Relaxed surfaces of LiBO2 (R-3c)

Miller indices refer to the conventional cell with roughly a = 11.1 Å, c = 5.7 Å. A slab's termination, or an adsorbate's site, needn't be the most stable one. Unless it was free, the lattice is the bulk crystal's, which may come from another functional.

A (01-12) slab (24 B, 24 Li and 48 O atoms), relaxed in r2SCAN with the first 44 atoms held:
96
Lattice="6.8082 0 0 0 11.29 0 0 0 24.8559" pbc="T T F"
O 6.667 7.013 10.332
O 3.263 9.922 10.332
O 4.382 0.693 10.67
O 0.978 4.952 10.67
B 0.937 6.363 10.658
B 4.341 10.572 10.658
Li 2.127 0.992 11.016
B 5.531 1.435 11.016
O 5.531 2.736 11.016
O 2.127 2.909 11.016
B 2.127 4.21 11.016
Li 5.531 4.653 11.016
O 2.127 7.031 11.016
O 5.531 9.904 11.016
O 6.681 0.693 11.363
O 3.276 4.952 11.363
B 3.317 6.363 11.375
B 6.721 10.572 11.375
O 4.396 7.013 11.701
O 0.991 9.922 11.701
Li 5.985 7.971 12.18
Li 2.581 8.964 12.18
Li 0.822 2.326 12.676
Li 4.226 3.319 12.676
O 2.411 1.368 13.155
O 5.815 4.277 13.155
B 3.49 0.718 13.481
B 0.086 4.927 13.481
O 0.126 6.338 13.493
O 3.53 10.597 13.493
O 4.68 1.386 13.839
O 1.276 4.259 13.839
Li 4.68 6.637 13.839
B 1.276 7.08 13.839
O 1.276 8.381 13.839
O 4.68 8.554 13.839
B 4.68 9.855 13.839
Li 1.276 10.298 13.839
B 5.87 0.718 14.198
B 2.466 4.927 14.198
O 2.425 6.338 14.186
O 5.829 10.597 14.186
O 0.14 1.368 14.524
O 3.544 4.277 14.524
O 4.279 1.936 7.516
Li 2.389 2.303 7.479
Li 5.793 3.342 7.479
O 0.875 3.709 7.516
O 1.566 6.016 7.792
O 4.97 10.919 7.792
B 5.147 1.009 7.851
B 1.743 4.636 7.851
B 2.554 6.935 8.214
B 5.958 10 8.214
O 6.404 1.446 8.341
O 3 4.199 8.341
Li 0.214 7.46 8.317
O 2.21 8.204 8.278
O 5.614 8.731 8.278
Li 3.618 9.475 8.317
B 0.692 0.604 8.632
B 4.096 5.041 8.632
O 3.801 6.42 8.609
O 0.397 10.515 8.609
O 1.871 1.103 8.925
O 5.276 4.542 8.925
Li 3.482 2.36 9.509
Li 0.077 3.285 9.509
Li 5.003 7.671 9.824
Li 1.599 9.264 9.824
Li 1.804 2.026 15.032
Li 5.208 3.619 15.032
Li 3.325 8.005 15.347
Li 6.729 8.93 15.347
O 4.935 6.748 15.931
O 1.531 10.187 15.931
O 3.006 0.775 16.247
O 6.41 4.87 16.247
B 6.115 6.249 16.224
B 2.711 10.686 16.224
Li 6.593 1.815 16.539
Li 3.189 3.83 16.539
O 0.403 7.091 16.515
O 3.807 9.844 16.515
B 4.253 1.29 16.642
O 4.597 2.559 16.578
O 1.193 3.086 16.578
B 0.849 4.355 16.642
B 1.66 6.654 17.005
B 5.064 10.281 17.005
O 5.241 0.371 17.064
O 1.837 5.274 17.064
O 2.527 7.581 17.34
O 5.932 9.354 17.34
Li 4.418 7.948 17.377
Li 1.014 8.987 17.377

A (10-11) slab (18 B, 18 Li and 36 O atoms), relaxed in r2SCAN with the first 30 atoms held:
72
Lattice="6.8082 0 0 -2.5528 6.3115 0 0 0 29.1321" pbc="T T F"
O 4.128 4.882 11.399
B 2.978 5.701 11.421
O 5.531 0.553 12.002
O 2.127 0.708 12.08
B 2.127 1.871 12.662
O 0.978 2.69 12.684
Li 5.531 2.267 12.86
O 3.276 2.38 13.304
B 0.937 3.957 13.304
O -0.141 4.684 13.304
Li -1.731 5.756 13.304
Li 4.226 0.332 13.748
B 3.317 3.636 13.946
O 2.127 4.395 13.924
O 4.396 4.072 14.527
O 5.815 0.975 14.605
O 1.276 0.652 15.209
B 0.086 1.411 15.187
Li -0.824 4.715 15.385
O 3.544 0.363 15.829
B 2.466 1.09 15.829
O 0.126 2.667 15.829
Li 2.581 5.603 15.829
Li 4.68 2.78 16.272
O 2.425 2.357 16.449
B 1.276 3.176 16.47
O 1.276 4.339 17.052
O 4.68 4.494 17.13
O 6.083 0.164 17.733
B -2.128 5.657 17.712
O 4.56 3.458 7.517
O 2.984 5.272 7.528
B 4.284 4.734 7.567
O -1.488 5.671 7.835
Li 0.423 5.293 8.016
B 5.2 0.207 8.057
Li 3.228 2.313 8.102
O 3.947 0.576 8.263
O 6.263 1.006 8.502
B 0.746 0.458 8.642
Li -0.828 2.936 8.726
O 0.868 3.789 9.116
O 1.532 0.916 9.573
B 1.869 4.041 9.92
O 3.05 3.248 10.028
Li 3.275 0.948 10.204
O 5.362 3.012 10.692
B 4.223 3.664 10.697
Li 0.125 1.681 10.815
O 1.832 5.177 10.777
Li -0.414 5.223 11.365
Li 1.264 6.136 17.767
Li 3.277 3.366 18.317
B 5.988 1.383 18.435
O 4.849 2.034 18.44
O -0.982 6.182 18.355
Li 0.128 4.099 18.928
O 0.352 1.799 19.104
B 1.533 1.006 19.213
O 1.871 4.131 19.559
O 2.535 1.258 20.016
Li 4.23 2.111 20.406
B 2.657 4.589 20.49
O 3.948 4.041 20.63
O -0.544 4.471 20.869
Li 0.175 2.734 21.031
B -1.798 4.839 21.075
Li 0.427 6.065 21.116
O 2.338 5.688 21.297
B 5.927 0.313 21.566
O 5.651 1.589 21.615
O -2.134 6.086 21.604
